Relaxed structures: BaSnO3/BaZrO3 on LaYO3(001)

Each layer is strained to the substrate's lattice, and an alloy is one ordered cell. In a superlattice, the layers' middles were held while the interfaces relaxed.

A superlattice of the two layers (Ba24O72Sn11Zr13), relaxed in r2SCAN:
120
Lattice="6 0 0 0 6 0 0 0 49.5767" pbc="T T T"
O 0.001 0 2.023
Ba 3.001 0 2.042
Ba 0 3 2.042
O 3 3 2.048
Sn 0 0 4.061
O 1.498 1.498 4.061
O 4.502 1.498 4.061
Sn 3 3 4.071
O 1.498 4.502 4.061
O 4.502 4.502 4.061
O 0 0 6.101
Ba 3 0 6.102
Ba 0 3 6.102
O 3 3 6.101
Sn 0 0 8.135
O 1.5 1.5 8.135
O 4.5 1.5 8.134
Sn 3 3 8.135
O 1.5 4.5 8.135
O 4.5 4.5 8.134
Ba 3 0 10.168
O 5.999 0 10.168
Ba 0 3 10.168
O 3.001 3 10.168
Sn 0 0 12.202
O 1.5 1.5 12.202
O 4.5 1.5 12.203
Sn 3 3 12.202
O 1.5 4.5 12.202
O 4.5 4.5 12.203
O 0.001 0 14.236
Ba 3 0 14.236
Ba 0 3 14.236
O 2.999 3 14.236
Sn 0 0 16.271
O 1.5 1.5 16.272
O 4.5 1.5 16.272
Sn 3 3 16.271
O 1.5 4.5 16.272
O 4.5 4.5 16.272
O 0 0 18.306
Ba 3 0 18.306
Ba 0 3 18.306
O 3 3 18.306
Sn 0 0 20.342
O 1.5 1.5 20.35
O 4.5 1.5 20.349
Sn 3 3 20.342
O 1.5 4.5 20.35
O 4.5 4.5 20.349
Ba 3 0 22.365
O 5.999 0 22.372
Ba 0.001 3 22.365
O 3.001 3 22.372
Zr 0.001 0 24.468
O 1.501 1.5 24.474
O 4.5 1.5 24.476
Zr 3 3 24.468
O 1.5 4.5 24.474
O 4.5 4.5 24.476
Ba 3 0 26.549
Ba 0 3 26.549
O 0.003 0 26.551
O 2.998 3 26.551
Zr 0 0 28.647
O 1.501 1.5 28.649
O 4.501 1.5 28.645
Zr 3 3 28.647
O 1.501 4.5 28.649
O 4.501 4.5 28.645
Ba 3 0 30.739
O 5.996 0 30.74
Ba 0 3 30.739
O 3.005 3 30.74
Zr 0 0 32.834
O 1.5 1.5 32.831
O 4.5 1.5 32.838
Zr 3 3 32.834
O 1.5 4.5 32.831
O 4.5 4.5 32.838
Ba 0 2.999 34.927
O 2.995 2.999 34.927
O 0.005 5.999 34.927
Ba 3 5.999 34.927
Zr 0 0 37.02
O 1.5 1.5 37.024
O 4.5 1.5 37.016
Zr 3 3 37.02
O 1.5 4.5 37.024
O 4.5 4.5 37.016
Ba 3 0.001 39.113
O 5.995 0.001 39.113
Ba 0 3.001 39.113
O 3.005 3.001 39.113
Zr 0 0.001 41.207
O 1.5 1.5 41.202
O 4.501 1.501 41.208
Zr 3 3.001 41.204
O 1.5 4.501 41.202
O 4.5 4.501 41.208
O 0.003 0.001 43.305
Ba 3 0 43.3
Ba 0 3 43.3
O 2.997 3.001 43.295
Zr 0 0 45.394
O 1.5 1.5 45.386
O 4.5 1.5 45.383
Zr 3 3 45.382
O 1.5 4.5 45.386
O 4.5 4.5 45.383
Ba 3.001 0 47.484
O 5.999 0 47.488
Ba 0 3 47.484
O 3.002 3 47.475
Sn 0 0 49.539
O 1.493 1.493 49.537
O 4.508 1.493 49.538
Zr 3 3 49.544
O 1.493 4.508 49.537
O 4.508 4.508 49.538
